Relaxed structures from a DFT study of these cases:
- an O vacancy with added N near the interface of amorphous Al2O3 on amorphous InGa3Zn2O8
- an O vacancy near the interface of amorphous Al2O3 on amorphous InGa3Zn2O8

They can include metastable forms and reference structures, such as a clean host or a free molecule. Learned potentials proposed many of the starting structures, and made any amorphous part.

A periodic cell (Al52Ga30In10NO157Zn20, charge +3), relaxed in r2SCAN:
270
Lattice="11 0 0 0 11 0 0 0 25.3497" pbc="T T T"
Ga 8.294 3.91 0.236
O 7.819 9.38 0.204
O 0.266 9.92 0.289
In 2.486 3.892 0.434
Zn 7.423 0.303 0.643
O 5.542 7.168 0.591
Zn 3.577 0.68 0.703
Ga 9.554 9.119 0.899
Ga 5.505 5.225 0.96
Ga 3.459 7.341 0.965
O 3.653 5.462 1.139
O 8.929 5.483 1.062
O 5.781 3.201 1.195
In 10.98 6.21 1.232
O 1.529 7.739 1.17
O 8.974 2.831 1.578
O 2.972 2.289 1.697
Zn 10.909 2.885 1.674
O 0.361 1.012 1.759
O 3.285 10.12 1.775
Zn 1.445 9.677 1.889
O 8.959 10.553 2.129
O 6.232 0.344 2.208
O 0.762 4.468 2.304
O 9.835 7.803 2.28
Ga 6.004 2.1 2.615
Zn 8.263 6.417 2.662
O 5.985 5.513 2.787
O 3.963 7.8 2.761
O 7.225 7.995 3.05
Ga 10.277 0.385 3.118
Zn 8.678 3.69 3.226
Ga 5.619 7.271 3.41
Ga 2.779 1.985 3.471
Ga 3.876 9.87 3.48
In 7.287 10.001 3.457
O 0.36 9.835 3.574
O 0.896 6.718 3.816
O 4.609 2.547 3.868
O 7.272 2.482 3.898
Zn 4.747 4.589 3.907
Ga 10.661 8.073 3.912
Ga 1.207 4.816 4.057
O 2.899 0.344 4.225
O 8.713 5.273 4.213
Zn 2.752 7.106 4.214
O 10.001 1.844 4.263
O 5.437 9.696 4.443
O 1.706 2.931 4.602
O 3.056 5.204 4.624
O 2.97 8.84 5.001
O 8.618 10.683 4.964
Ga 8.291 1.537 5.141
Zn 1.567 10.216 5.072
O 5.237 7.128 5.247
Ga 5.4 2.436 5.565
O 5.875 4.222 5.643
O 10.087 8.092 5.616
Zn 10.775 2.858 5.825
O 0.472 4.736 5.813
Ga 4.59 8.753 5.978
O 6.614 1.155 6.056
In 7.85 4.986 6.096
O 8.746 2.889 6.436
In 2.4 3.963 6.499
Zn 4.865 5.779 6.545
Zn 10.835 6.456 6.6
In 9.15 9.591 6.718
O 3.953 2.314 6.784
O 1.046 10.431 6.856
O 4.477 10.391 7.001
Zn 2.28 0.847 7.25
O 7.136 9.207 7.298
Ga 6.262 10.805 7.267
O 1.075 2.438 7.425
O 9.189 5.849 7.366
O 1.416 7.183 7.493
O 3.557 5.079 7.747
O 6.417 5.795 7.77
O 4.32 7.989 7.801
Ga 1.078 8.905 7.92
O 9.134 0.303 8.081
In 8.155 2.173 8.361
O 10.262 8.845 8.372
Ga 4.565 1.956 8.517
O 6.227 1.14 8.642
Zn 2.92 6.685 8.682
Ga 3.955 9.721 8.733
In 6.255 7.773 8.787
O 3.306 0.723 8.959
Zn 8.972 5.148 9.1
Ga 0.503 2.615 9.189
Ga 5.755 4.774 9.215
O 9.798 3.235 9.326
O 2.223 9.381 9.289
O 7.378 3.879 9.507
O 4.63 3.311 9.729
O 5.517 9.622 9.74
Ga 9.718 0.001 9.838
Ga 9.621 7.867 9.765
O 1.647 3.893 9.933
O 7.913 7.226 9.892
O 5.017 6.263 10.002
O 0.329 0.968 10.151
O 10.27 6.217 10.224
Zn 2.204 0.104 10.485
Zn 6.359 0.221 10.539
O 8.26 1.038 10.528
O 2.372 6.903 10.7
O 9.77 9.416 10.842
Ga 3.17 3.313 10.878
In 0.898 5.437 11.15
In 8.775 2.937 11.282
O 2.489 1.795 11.621
Ga 4.372 6.409 11.733
Zn 7.81 6.454 11.706
O 2.849 10.003 11.913
O 3.527 4.694 12.049
Ga 2.242 8.316 11.96
O 5.355 0.867 12.062
O 10.701 3.212 12.086
O 8.257 4.674 12.24
Ga 0.785 1.679 12.322
O 6.046 6.953 12.401
Ga 9.918 9.1 12.664
O 10.706 0.14 12.768
O 8.459 7.964 12.945
O 0.575 8.15 12.874
O 3.526 7.46 13.027
Zn 4.366 10.329 13.037
O 0.55 5.452 13.21
Ga 6.141 1.84 13.348
O 8.011 2.11 13.467
O 5.99 3.663 13.61
Ga 6.709 8.212 13.571
Al 0.028 3.887 13.84
Al 7.78 4.09 13.828
Zn 4.149 4.212 13.764
O 6.24 9.992 13.85
O 1.032 2.427 14.003
N 10.554 0.132 14.211
Al 0.651 6.917 14.18
O 9.776 9.889 14.393
O 9.432 3.725 14.684
O 3.397 9.408 14.721
O 7.505 5.593 14.809
Ga 9.24 1.422 14.864
Al 3.725 7.591 14.902
O 5.453 1.386 15.084
O 4.192 5.744 15.07
O 2.046 6.801 15.2
O 5.816 7.613 15.153
O 10.315 7.178 15.281
O 3.238 3.43 15.398
Al 6.32 10.857 15.408
Al 5.87 5.797 15.646
Al 2.244 10.3 15.641
O 0.777 4.267 15.675
Al 1.423 2.47 15.756
Al 2.487 5.121 15.787
Al 8.742 6.488 15.77
O 7.96 0.419 15.914
Al 10.05 8.882 15.948
O 2.336 0.987 15.968
Al 4.738 2.716 16.134
O 8.338 8.242 16.117
O 0.72 9.522 16.132
O 10.569 1.957 16.272
Al 9.86 3.627 16.513
O 5.824 4.116 16.46
O 5.689 9.759 16.611
Al 6.672 8.226 16.741
O 8.129 2.847 17.024
O 9.012 5.184 16.952
O 3.947 7.686 17.011
O 6.743 6.372 17.188
Al 7.331 4.391 17.388
O 2.871 10.171 17.413
O 2.548 5.255 17.541
Al 7.958 1.182 17.56
O 4.368 1.951 17.643
Al 4.328 9.278 17.626
O 1.629 2.619 17.719
Al 2.716 1.097 17.888
Al 1.101 9.575 17.893
Al 2.826 6.885 18.134
O 10.257 9.1 18.2
O 10.41 3.543 18.277
O 6.555 0.541 18.386
Al 10.96 1.804 18.375
Al 1.237 4.325 18.418
O 1.462 7.951 18.372
O 0.984 0.237 18.517
O 9.408 0.805 18.479
O 6.865 8.504 18.501
O 0.189 5.765 18.621
Al 9.532 5.074 19.01
Al 7.295 6.793 18.969
O 7.566 4.755 19.104
O 9.033 6.863 19.126
Al 10.781 7.437 19.056
Al 5.187 1.513 19.215
O 4.633 9.325 19.397
Al 9.527 10.286 19.38
O 3.422 0.889 19.601
Al 6.45 9.96 19.585
O 3.54 6.73 19.733
O 1.955 4.251 20.09
O 6.014 6.385 20.119
O 0.54 1.931 20.152
O 6.057 2.801 20.172
O 8.066 10.204 20.277
Al 1.05 0.213 20.45
Al 6.197 4.613 20.545
O 2.136 9.771 20.546
O 5.628 0.351 20.62
Al 4.92 7.751 20.567
O 9.863 4.73 20.716
Al 3.829 10.473 20.707
O 0.192 7.492 20.774
O 10.539 10.338 20.774
Al 3.02 5.472 20.85
Al 1.356 3.007 21.233
O 6.287 8.784 21.213
O 4.439 4.538 21.366
Al 1.753 8.195 21.535
Al 6.652 1.661 21.56
Al 0.133 5.809 21.617
O 3.674 8.307 21.788
O 8.326 2.349 21.948
O 1.907 6.298 21.935
Al 7.662 9.63 21.915
O 7.245 4.86 22.031
Al 8.907 4.194 22.113
O 1.048 0.483 22.249
O 2.747 2.44 22.228
O 0.526 4.003 22.399
O 3.922 10.935 22.51
Al 10.679 10.238 22.597
Al 4.192 3.352 22.657
O 9.145 9.075 22.723
O 7.05 0.123 22.759
O 5.667 2.406 22.857
O 9.857 5.958 22.876
O 0.891 8.9 23.036
Al 2.513 0.848 23.058
O 5.063 6.454 23.191
Al 6.604 5.78 23.409
Al 4.243 7.942 23.418
Al 9.309 7.472 23.548
Al 5.404 10.842 23.518
Al 8.74 1.726 23.57
O 10.042 0.549 23.908
O 9.316 3.581 23.909
O 7.609 7.144 23.961
O 5.478 9.137 24.008
Al 0.084 4 24.069
O 4.075 3.476 24.419
O 2.949 8.041 24.597
O 2.143 0.557 24.715
Al 5.726 2.588 24.765
O 6.655 4.611 24.798
Al 1.119 8.426 24.774
O 7.545 1.951 24.871
O 5.178 0.839 24.953
O 0.953 5.199 24.991
O 10.329 7.737 24.973
Al 6.622 8.21 25.018
O 0.58 2.629 25.08
Al 0.447 0.772 25.256

A periodic cell (Al52Ga30In10NO157Zn20, charge +1), relaxed in r2SCAN:
270
Lattice="11 0 0 0 11 0 0 0 25.3497" pbc="T T T"
Ga 8.335 3.881 0.213
O 7.825 9.37 0.229
O 0.263 9.907 0.283
In 2.498 3.917 0.432
Zn 7.518 0.331 0.705
Zn 3.586 0.648 0.707
O 5.574 7.199 0.707
Ga 9.561 9.101 0.904
Ga 5.52 5.255 0.997
Ga 3.441 7.362 1.043
O 8.92 5.456 1.105
O 5.765 3.209 1.224
O 3.662 5.477 1.175
In 10.951 6.197 1.214
O 1.501 7.727 1.205
O 8.976 2.799 1.582
O 2.976 2.288 1.663
Zn 10.917 2.872 1.67
O 3.301 10.033 1.713
O 0.344 0.991 1.769
Zn 1.432 9.713 1.897
O 8.948 10.559 2.112
O 6.221 0.356 2.18
O 0.753 4.478 2.289
O 9.823 7.799 2.294
Ga 5.986 2.1 2.631
Zn 8.244 6.398 2.689
O 5.964 5.536 2.849
O 3.917 7.788 2.859
Ga 10.248 0.377 3.145
Zn 8.694 3.627 3.249
O 7.232 7.958 3.201
Ga 2.784 2.008 3.439
In 7.234 9.994 3.426
Ga 5.589 7.285 3.52
Ga 3.833 9.8 3.458
O 0.361 9.85 3.581
O 4.6 2.546 3.878
O 7.239 2.464 3.938
Zn 4.713 4.574 3.908
O 0.916 6.742 3.889
Ga 10.683 8.098 3.908
Ga 1.204 4.831 4.036
O 2.884 0.329 4.077
O 8.723 5.231 4.213
O 9.94 1.851 4.272
Zn 2.75 7.141 4.431
O 5.396 9.69 4.414
O 1.675 2.923 4.545
O 3.034 5.194 4.636
O 8.605 10.677 4.871
O 2.931 8.924 5.114
Zn 1.606 10.405 5.102
Ga 8.232 1.501 5.201
O 5.104 7.188 5.344
Ga 5.426 2.419 5.582
O 5.856 4.247 5.634
O 10.018 8.054 5.591
Zn 10.74 2.842 5.796
O 0.423 4.693 5.761
O 6.589 1.106 6.118
In 7.795 4.972 6.062
Ga 4.606 8.898 6.076
O 8.705 2.902 6.452
In 2.383 3.905 6.461
Zn 10.705 6.351 6.489
Zn 4.788 5.752 6.568
In 8.921 9.507 6.59
O 0.564 10.476 6.644
O 3.972 2.464 6.733
O 6.918 9.101 7.104
O 4.458 10.483 7.098
O 0.997 2.503 7.434
O 9.078 5.859 7.355
O 1.23 7.162 7.388
Ga 6.257 10.811 7.538
Ga 0.771 8.87 7.59
O 3.38 5.186 7.712
Zn 1.596 0.62 7.838
O 6.318 5.816 7.804
O 8.628 0.248 7.965
O 4.175 8.106 7.979
O 10.038 8.974 8.34
Ga 4.368 1.975 8.448
In 8.03 2.312 8.376
Zn 2.76 6.8 8.611
O 6.109 1.367 8.671
In 6.159 7.808 8.771
O 1.895 9.599 8.845
Ga 3.814 9.861 8.88
O 3.152 0.785 9.067
Zn 8.803 5.296 9.136
Ga 0.416 2.792 9.178
O 9.722 3.383 9.346
Ga 5.692 4.819 9.264
O 5.693 9.875 9.471
O 0.197 0.94 9.614
O 4.505 3.407 9.62
O 7.317 3.972 9.599
Ga 9.551 10.996 9.575
Ga 9.532 8.013 9.811
O 7.842 7.33 9.889
O 1.586 3.944 10.059
O 5.063 6.335 10.103
O 10.144 6.342 10.255
O 8.268 1.143 10.433
Zn 6.4 0.377 10.493
Zn 1.458 10.584 10.471
O 2.22 7.009 10.576
O 9.772 9.591 10.814
Ga 3.203 3.462 10.901
O 3.254 9.733 11.043
In 0.813 5.593 11.114
In 8.804 2.96 11.319
O 2.675 1.917 11.723
Zn 8.017 6.609 11.761
Ga 4.64 6.444 11.874
Ga 2.368 8.342 11.903
O 5.475 1.079 12.014
Zn 3.735 0.284 12.088
O 10.734 3.067 12.095
O 3.756 4.751 12.107
O 8.375 4.753 12.231
N 0.745 10.78 12.347
Ga 0.943 1.671 12.376
O 6.257 7.05 12.507
Ga 10.178 9.381 12.681
O 0.688 8.106 12.834
O 8.662 8.15 12.911
O 3.631 7.551 12.987
O 0.522 5.393 13.158
O 1.911 10.522 13.287
Ga 6.434 1.652 13.447
O 8.306 1.719 13.443
O 6.278 3.527 13.619
Ga 6.899 8.398 13.626
Al 0.037 3.832 13.846
Zn 4.414 4.08 13.761
Al 7.877 4.304 13.843
O 6.584 10.172 13.911
O 1.09 2.397 14.022
Al 0.656 6.861 14.123
O 9.805 10.164 14.382
O 9.433 3.884 14.646
Ga 9.287 0.911 14.841
O 7.527 5.721 14.833
Al 3.748 7.48 14.832
O 4.305 5.705 14.954
O 2.091 6.669 15.076
O 3.376 9.26 15.123
Al 1.981 10.358 15.099
O 5.59 1.419 15.16
O 10.328 7.214 15.214
O 5.869 7.7 15.16
O 3.35 3.381 15.359
Al 6.399 10.872 15.485
O 0.844 4.189 15.654
Al 2.545 5.032 15.732
Al 5.907 5.898 15.69
Al 10.009 8.965 15.727
Al 1.431 2.39 15.77
Al 8.791 6.517 15.839
O 2.294 0.86 15.944
O 10.474 1.842 16.013
O 8.016 0.307 16.094
O 8.372 8.278 16.124
O 0.67 9.579 16.05
Al 4.815 2.72 16.182
Al 9.765 3.506 16.442
O 5.84 4.179 16.49
O 5.707 9.79 16.638
Al 6.697 8.281 16.803
Al 4.053 9.283 16.791
O 4.023 7.543 16.933
O 8.093 2.838 17.045
O 9.03 5.145 16.956
O 6.803 6.422 17.216
Al 7.342 4.412 17.42
O 2.593 5.22 17.491
Al 7.987 1.194 17.641
O 2.893 10.157 17.649
O 4.349 1.934 17.651
O 1.611 2.536 17.688
Al 1.142 9.58 17.818
Al 2.728 0.977 17.899
Al 2.887 6.874 18.104
O 10.416 3.463 18.198
O 1.475 7.898 18.208
O 10.334 9.111 18.298
O 6.552 0.588 18.418
Al 1.279 4.293 18.361
Al 10.996 1.781 18.527
O 6.97 8.553 18.537
O 0.973 0.219 18.571
O 9.433 0.825 18.562
O 0.222 5.706 18.617
Al 9.56 5.046 18.987
Al 7.346 6.842 18.999
Al 10.844 7.43 19.001
O 7.584 4.773 19.126
O 9.091 6.839 19.093
Al 5.163 1.532 19.236
Al 9.547 10.255 19.424
Al 6.427 10.009 19.538
O 4.73 9.332 19.596
O 3.432 0.919 19.662
O 3.539 6.732 19.719
O 6.022 2.881 20.142
O 2.001 4.209 20.054
O 6.031 6.431 20.115
O 0.571 1.912 20.231
O 8.051 10.178 20.291
Al 1.073 0.166 20.495
Al 6.203 4.678 20.551
Al 4.946 7.818 20.594
O 2.155 9.732 20.598
O 5.708 0.434 20.678
O 9.867 4.68 20.701
O 0.254 7.475 20.722
Al 3.839 10.455 20.687
Al 3.025 5.478 20.823
O 10.528 10.359 20.838
Al 1.408 3.015 21.255
O 4.45 4.59 21.395
O 6.332 8.691 21.444
Al 6.626 1.779 21.507
Al 0.13 5.801 21.58
Al 1.787 8.15 21.553
O 1.894 6.236 21.931
O 3.664 8.18 21.861
Al 7.698 9.606 21.93
O 8.309 2.338 21.956
O 7.253 4.869 22.043
Al 8.92 4.178 22.14
O 1.093 0.44 22.293
O 2.781 2.44 22.263
O 0.527 3.985 22.397
O 3.962 10.902 22.508
Al 10.712 10.203 22.631
Al 4.205 3.397 22.682
O 9.175 9.06 22.747
O 9.858 6.003 22.808
O 7.17 0.128 22.869
O 5.688 2.454 22.863
Al 2.563 0.828 23.077
O 0.904 8.845 23.055
O 5.071 6.398 23.389
Al 8.532 1.418 23.483
Al 6.634 5.76 23.455
Al 4.258 7.902 23.48
Al 5.435 10.817 23.532
Al 9.315 7.464 23.555
O 10.014 0.497 23.899
O 9.31 3.69 23.92
O 7.633 7.12 24.024
Al 0.076 3.966 24.065
O 5.463 9.133 24.086
O 4.086 3.502 24.438
O 2.144 0.546 24.728
O 2.954 8.019 24.654
Al 5.728 2.609 24.789
O 6.669 4.587 24.839
Al 1.132 8.399 24.798
O 5.151 0.867 24.919
O 7.55 1.937 24.881
O 0.949 5.177 24.983
O 10.332 7.713 24.988
O 0.563 2.604 25.083
Al 6.625 8.195 25.054
Al 0.436 0.762 25.247

A periodic cell (Al52Ga30In10NO157Zn20, charge +4, net moment 1 μB), relaxed in r2SCAN:
270
Lattice="11 0 0 0 11 0 0 0 25.3497" pbc="T T T"
Ga 8.266 3.9 0.207
O 7.79 9.366 0.191
O 0.249 9.902 0.281
In 2.451 3.881 0.416
Zn 7.377 0.284 0.63
O 5.528 7.141 0.572
Zn 3.554 0.723 0.723
Ga 5.491 5.211 0.933
Ga 3.43 7.296 0.945
Ga 9.526 9.125 0.883
O 8.866 5.494 1.03
O 3.634 5.433 1.135
O 5.755 3.206 1.176
In 10.916 6.21 1.198
O 1.501 7.724 1.162
O 8.945 2.856 1.576
O 0.317 1.026 1.731
O 2.921 2.314 1.734
Zn 10.89 2.898 1.672
Zn 1.435 9.633 1.876
O 3.188 10.325 1.985
O 8.929 10.556 2.111
O 6.224 0.379 2.222
O 0.679 4.517 2.314
O 9.8 7.811 2.276
Ga 6.008 2.135 2.603
Zn 8.201 6.456 2.614
O 3.93 7.832 2.702
O 5.984 5.538 2.758
O 7.184 8.04 3.042
Ga 10.247 0.401 3.089
Zn 8.659 3.774 3.19
Ga 5.574 7.304 3.349
Ga 2.764 2.023 3.513
O 0.326 9.85 3.55
In 7.272 10.036 3.468
Ga 3.829 10.061 3.641
O 4.61 2.592 3.854
O 7.253 2.557 3.909
Zn 4.718 4.642 3.87
O 0.878 6.788 3.866
Ga 10.604 8.099 3.913
Ga 1.175 4.892 4.047
O 10.02 1.879 4.224
O 8.737 5.356 4.177
Zn 2.75 7.175 4.152
O 2.842 0.487 4.523
O 5.428 9.798 4.49
O 1.68 3.022 4.581
O 3.044 5.268 4.586
O 8.636 10.737 4.943
O 2.957 8.9 4.998
Ga 8.334 1.603 5.108
Zn 1.432 10.152 5.088
O 5.211 7.184 5.202
Ga 5.506 2.539 5.504
O 5.916 4.332 5.614
O 10.162 8.22 5.668
Zn 10.837 2.893 5.772
O 0.482 4.811 5.828
Ga 4.587 8.786 5.972
O 6.676 1.239 6.056
In 7.898 5.079 6.064
O 8.793 2.983 6.387
In 2.436 4.044 6.451
Zn 4.893 5.842 6.534
Zn 10.885 6.534 6.592
O 4.046 2.411 6.724
In 9.21 9.716 6.743
Zn 2.552 0.877 6.902
O 1.124 10.515 6.893
O 4.495 10.465 6.968
Ga 6.285 10.877 7.23
O 1.187 2.453 7.327
O 9.207 5.984 7.342
O 7.203 9.309 7.304
O 1.344 7.305 7.617
O 3.536 5.193 7.711
O 6.463 5.909 7.745
O 4.339 8.068 7.785
O 9.282 0.454 8.032
Ga 1.098 9.047 8.003
In 8.217 2.247 8.302
Ga 4.631 2.02 8.457
O 6.294 1.205 8.62
O 10.29 9.151 8.595
Zn 2.924 6.778 8.673
Ga 3.989 9.813 8.711
In 6.293 7.872 8.764
O 3.353 0.805 8.879
Ga 0.594 2.655 9.041
Zn 9.127 5.2 9.036
Ga 5.877 4.883 9.196
O 9.902 3.298 9.263
O 2.289 9.448 9.345
O 7.494 3.972 9.465
O 4.747 3.419 9.616
O 5.554 9.704 9.699
Ga 9.827 0.02 9.793
O 7.931 7.462 9.95
Ga 9.657 8.027 9.909
O 1.68 3.915 9.957
O 5.081 6.339 9.998
O 0.422 1.096 10.225
O 10.267 6.331 10.239
Zn 2.392 0.183 10.478
Zn 6.43 0.273 10.509
O 8.355 1.088 10.46
O 2.388 6.932 10.712
Ga 3.325 3.461 10.767
In 0.886 5.493 11.135
O 9.858 9.567 11.067
In 8.792 2.989 11.211
O 2.727 1.916 11.542
Zn 7.773 6.489 11.628
Ga 4.391 6.449 11.729
Ga 0.972 2.084 11.947
O 2.954 10.017 11.889
O 10.705 3.402 12.022
O 3.678 4.711 12.049
Ga 2.262 8.355 11.976
O 5.503 0.834 12.094
O 8.23 4.701 12.171
O 6.051 6.905 12.445
Ga 9.828 9.024 12.845
O 0.585 8.221 12.942
O 3.531 7.478 13.029
O 8.435 7.861 13.005
Zn 4.452 10.309 13.033
O 0.596 5.501 13.198
N 0.447 0.588 13.316
Ga 6.38 1.696 13.414
O 8.254 1.722 13.457
O 6.182 3.526 13.624
Zn 4.327 4.121 13.731
Ga 6.695 8.13 13.651
O 1.257 10.846 13.707
O 1.087 2.463 13.849
Al 0.005 3.954 13.846
Al 7.802 4.282 13.808
O 6.248 9.923 13.905
Al 0.679 6.939 14.205
O 9.653 10.012 14.417
O 9.39 3.954 14.609
Ga 9.22 0.838 14.798
O 7.426 5.687 14.815
O 3.417 9.373 14.753
Al 3.734 7.573 14.912
O 4.192 5.684 15.008
O 5.495 1.326 15.104
O 2.063 6.78 15.219
O 5.745 7.596 15.206
O 3.277 3.352 15.334
O 10.293 7.196 15.252
Al 6.249 10.76 15.477
O 0.846 4.205 15.559
Al 2.215 10.242 15.622
Al 1.451 2.448 15.67
Al 2.53 5.069 15.716
Al 5.816 5.792 15.708
Al 8.753 6.438 15.778
O 2.288 0.938 15.931
O 10.427 1.836 15.883
Al 9.954 8.912 15.873
O 7.898 0.217 16.02
Al 4.739 2.644 16.134
O 8.295 8.175 16.139
O 0.636 9.54 16.111
Al 9.648 3.437 16.397
O 5.771 4.087 16.46
O 5.625 9.69 16.684
Al 6.64 8.18 16.8
O 8.928 5.084 16.932
O 8.011 2.755 16.986
O 3.912 7.617 17.018
O 6.668 6.331 17.242
Al 7.26 4.329 17.407
O 2.804 10.121 17.404
O 2.532 5.176 17.484
Al 7.903 1.106 17.581
O 4.31 1.893 17.639
Al 4.246 9.209 17.65
O 1.538 2.541 17.657
Al 2.661 1.032 17.874
Al 1.023 9.526 17.88
O 10.328 3.418 18.144
Al 2.772 6.811 18.102
O 10.217 9.06 18.239
Al 1.209 4.263 18.342
O 1.404 7.882 18.304
O 6.499 0.498 18.413
O 0.943 0.194 18.532
O 9.389 0.766 18.465
Al 10.934 1.754 18.488
O 6.872 8.465 18.546
O 0.144 5.672 18.556
Al 9.491 4.984 18.951
Al 7.266 6.742 18.991
Al 10.741 7.364 19.013
O 7.522 4.676 19.113
O 9.006 6.774 19.084
Al 5.124 1.459 19.227
O 4.595 9.268 19.404
Al 9.49 10.242 19.399
O 3.361 0.831 19.602
Al 6.41 9.917 19.601
O 3.494 6.685 19.704
O 1.925 4.196 20.035
O 5.977 6.335 20.127
O 0.512 1.889 20.191
O 6 2.748 20.173
O 8.024 10.204 20.295
Al 1.037 0.155 20.469
Al 6.154 4.559 20.541
O 2.097 9.704 20.533
O 5.567 0.3 20.635
Al 4.886 7.702 20.563
O 9.842 4.652 20.669
O 0.162 7.428 20.727
Al 3.791 10.409 20.723
Al 2.982 5.424 20.815
O 10.505 10.319 20.787
Al 1.347 2.988 21.229
O 6.258 8.742 21.217
O 4.396 4.499 21.354
Al 1.714 8.137 21.516
Al 6.611 1.614 21.559
Al 0.097 5.76 21.581
O 3.641 8.27 21.778
O 8.289 2.309 21.936
O 1.873 6.249 21.904
Al 7.624 9.602 21.925
O 7.213 4.82 22.012
Al 8.871 4.149 22.077
O 2.719 2.405 22.226
O 1.039 0.421 22.263
O 0.509 3.985 22.38
O 3.884 10.891 22.526
Al 10.648 10.204 22.602
Al 4.16 3.323 22.654
O 9.114 9.05 22.72
O 7.011 0.095 22.767
O 9.821 5.928 22.834
O 5.631 2.373 22.855
O 0.849 8.841 23.018
Al 2.491 0.819 23.073
O 5.031 6.426 23.179
Al 6.577 5.758 23.381
Al 4.218 7.918 23.407
Al 9.285 7.441 23.526
Al 5.368 10.818 23.529
Al 8.714 1.702 23.562
O 10.02 0.531 23.906
O 9.293 3.557 23.886
O 7.584 7.12 23.935
Al 0.057 3.991 24.048
O 5.45 9.111 24.006
O 4.041 3.447 24.415
O 2.927 8.03 24.596
O 2.13 0.546 24.736
Al 5.705 2.575 24.752
O 6.626 4.583 24.764
Al 1.089 8.4 24.76
O 7.521 1.937 24.865
O 5.155 0.819 24.968
O 0.918 5.196 24.976
O 10.294 7.719 24.962
Al 6.604 8.185 25
O 0.568 2.628 25.064
Al 0.422 0.765 25.251
